Relaxed surfaces of HfZr2N4 (Fd-3m)

Miller indices refer to the conventional cell with roughly a = 9.1 Å. A slab's termination, or an adsorbate's site, needn't be the most stable one. Unless it was free, the lattice is the bulk crystal's, which may come from another functional.

A (100) slab (12 Hf, 48 N and 24 Zr atoms), relaxed in r2SCAN with the first 30 atoms held:
84
Lattice="6.4397 0 0 0 12.8794 0 0 0 28.6607" pbc="T T F"
Hf 3.22 1.61 12.054
Hf 3.22 8.05 12.054
N 0 3.312 13.127
N 0 6.348 13.127
N 0 9.751 13.127
N 0 12.787 13.127
Zr 1.61 4.83 13.192
Zr 4.83 4.83 13.192
Zr 1.61 11.269 13.192
Zr 4.83 11.269 13.192
N 3.22 3.312 13.257
N 3.22 6.348 13.257
N 3.22 9.751 13.257
N 3.22 12.787 13.257
Hf 0 1.61 14.33
Hf 0 8.05 14.33
N 1.702 4.83 15.404
N 4.738 4.83 15.404
N 1.702 11.269 15.404
N 4.738 11.269 15.404
Zr 3.22 0 15.469
N 1.702 1.61 15.534
N 4.738 1.61 15.534
Zr 3.22 3.22 15.469
Zr 3.22 6.44 15.469
N 1.702 8.05 15.534
N 4.738 8.05 15.534
Zr 3.22 9.66 15.469
Hf 0 4.83 16.607
Hf 0 11.269 16.607
N 3.22 3.03 8.643
N 3.22 6.629 8.643
N 3.22 9.75 8.56
N 3.22 12.789 8.56
Zr 1.673 1.631 8.758
Zr 4.766 1.631 8.758
N 0 2.816 8.77
N 0 6.843 8.77
Zr 1.673 8.028 8.758
Zr 4.766 8.028 8.758
N 0 9.785 8.777
N 0 12.753 8.777
Hf 1.668 11.269 8.928
Hf 4.772 11.269 8.928
Hf 3.22 4.83 9.671
N 1.543 1.603 10.847
N 4.897 1.603 10.847
Zr 0 3.269 10.808
Zr 0 6.391 10.808
N 1.543 8.056 10.847
N 4.897 8.056 10.847
N 1.527 4.83 10.947
N 4.913 4.83 10.947
Zr 0 0.062 11.04
Zr 0 9.598 11.04
N 1.439 11.269 10.952
N 5.001 11.269 10.952
N 3.22 0.021 17.657
Zr 1.613 1.543 17.73
Zr 4.827 1.543 17.73
Zr 1.613 8.117 17.73
Zr 4.827 8.117 17.73
N 3.22 9.638 17.657
N 3.22 2.972 17.771
N 0 3.123 17.759
N 0 6.536 17.76
N 3.22 6.687 17.771
N 0 0.042 17.871
N 0 9.618 17.871
Hf 3.22 11.269 18.984
Hf 3.22 3.242 19.793
Zr 0 3.297 19.838
Zr 0 6.363 19.838
Hf 3.22 6.417 19.793
N 1.516 1.814 19.875
N 4.924 1.814 19.875
N 1.516 7.845 19.875
N 4.924 7.845 19.875
Zr 0 9.724 19.951
Zr 0 12.814 19.951
N 1.673 4.83 20.088
N 4.767 4.83 20.088
N 1.43 11.269 20.051
N 5.01 11.269 20.051
